Relaxed crystal structures

AgCuSb2S4 (P21/m), relaxed in r2SCAN:
{"group": "P2_1/m", "cell": {"a": 6.189, "b": 3.838, "c": 15.128, "beta": 91.85}, "sites": [["Sb", "2e", 0.2379, 0.25, 0.0604], ["Sb", "2e", 0.7499, 0.25, 0.4294], ["Cu", "2e", 0.7564, 0.75, 0.1666], ["Ag", "2e", 0.2773, 0.75, 0.3211], ["S", "2e", 0.6237, 0.25, 0.0998], ["S", "2e", 0.1272, 0.75, 0.1641], ["S", "2e", 0.1425, 0.25, 0.4199], ["S", "2e", 0.6857, 0.75, 0.3158]]}

AgCuSb2Se4 (P21/m), relaxed in r2SCAN:
{"group": "P2_1/m", "cell": {"a": 6.474, "b": 4.036, "c": 15.718, "beta": 92.27}, "sites": [["Sb", "2e", 0.2385, 0.25, 0.057], ["Sb", "2e", 0.7542, 0.25, 0.4282], ["Cu", "2e", 0.7634, 0.75, 0.1626], ["Ag", "2e", 0.2808, 0.75, 0.3241], ["Se", "2e", 0.632, 0.25, 0.0959], ["Se", "2e", 0.1345, 0.75, 0.1639], ["Se", "2e", 0.1523, 0.25, 0.4209], ["Se", "2e", 0.6853, 0.75, 0.3133]]}

NaAgAs2Se4 (Pc), relaxed in r2SCAN:
{"group": "Pc", "cell": {"a": 11.828, "b": 5.906, "c": 5.862, "beta": 85.98}, "sites": [["As", "2a", 0.022, 0.2066, 0.035], ["Se", "2a", -0.0133, 0.8044, 0.9586], ["Se", "2a", 0.2191, 0.2153, 0.9927], ["Ag", "2a", 0.2331, 0.6748, 1.0461], ["As", "2a", 0.5109, 0.2904, 0.0346], ["Se", "2a", 0.4673, 0.694, 0.9554], ["Se", "2a", 0.7075, 0.2677, 0.9904], ["Na", "2a", 0.7285, 0.7666, 0.9878]]}

AgCuSb2Se4 (P21/c), relaxed in r2SCAN:
{"group": "P2_1/n", "cell": {"a": 8.138, "b": 15.517, "c": 6.508, "beta": 90.22}, "sites": [["Sb", "4e", 0.1156, 0.0667, 0.2348], ["Sb", "4e", 0.619, 0.0546, 0.2478], ["Cu", "4e", 0.3754, 0.1691, 0.7546], ["Ag", "4e", 0.8784, 0.1755, 0.7725], ["Se", "4e", 0.1376, 0.0917, 0.6273], ["Se", "4e", 0.6124, 0.0896, 0.6378], ["Se", "4e", 0.3714, 0.1661, 0.1249], ["Se", "4e", 0.8695, 0.1782, 0.1735]]}

LiAgSb2Se4 (P21/m), relaxed in r2SCAN:
{"group": "P2_1/m", "cell": {"a": 6.446, "b": 4.074, "c": 16.069, "beta": 89.97}, "sites": [["Sb", "2e", 0.243, 0.25, 0.0584], ["Sb", "2e", 0.7468, 0.25, 0.4411], ["Li", "2e", 0.7383, 0.75, 0.1732], ["Ag", "2e", 0.2711, 0.75, 0.3197], ["Se", "2e", 0.633, 0.25, 0.0875], ["Se", "2e", 0.1427, 0.75, 0.1639], ["Se", "2e", 0.1438, 0.25, 0.4182], ["Se", "2e", 0.6799, 0.75, 0.3314]]}

AgCuSb2Se4 (P-1), relaxed in r2SCAN:
{"group": "P-1", "cell": {"a": 6.422, "b": 8.203, "c": 8.201, "alpha": 75.39, "beta": 94.99, "gamma": 90.08}, "sites": [["Sb", "2i", 0.2491, 0.0812, 0.1409], ["Sb", "2i", 0.262, 0.5908, 0.1166], ["Cu", "2i", 0.7981, 0.2863, 0.3291], ["Ag", "2i", 0.8151, 0.7969, 0.3186], ["Se", "2i", 0.6533, 0.097, 0.1704], ["Se", "2i", 0.6656, 0.562, 0.1748], ["Se", "2i", 0.1755, 0.2862, 0.3377], ["Se", "2i", 0.2316, 0.7807, 0.3604]]}

AgAuSb2Te4 (C2/c), relaxed in r2SCAN:
{"group": "C2/c", "cell": {"a": 14.419, "b": 4.878, "c": 14.516, "beta": 95.99}, "sites": [["Ag", "4e", 0, 0.5217, 0.25], ["Au", "4a", 0, 0, 0], ["Sb", "8f", 0.2389, 0.9883, 0.3722], ["Te", "8f", 0.1396, 0.8919, 0.1932], ["Te", "8f", 0.0984, 0.3619, 0.4201]]}

AgCuSb2Se4 (C2/c), relaxed in r2SCAN:
{"group": "C2/c", "cell": {"a": 12.73, "b": 4.809, "c": 13.696, "beta": 102.01}, "sites": [["Cu", "4e", 0, 0.5078, 0.25], ["Ag", "4a", 0, 0, 0], ["Sb", "8f", 0.2473, 0.9506, 0.3753], ["Se", "8f", 0.1309, 0.8105, 0.1955], ["Se", "8f", 0.1036, 0.3086, 0.4042]]}
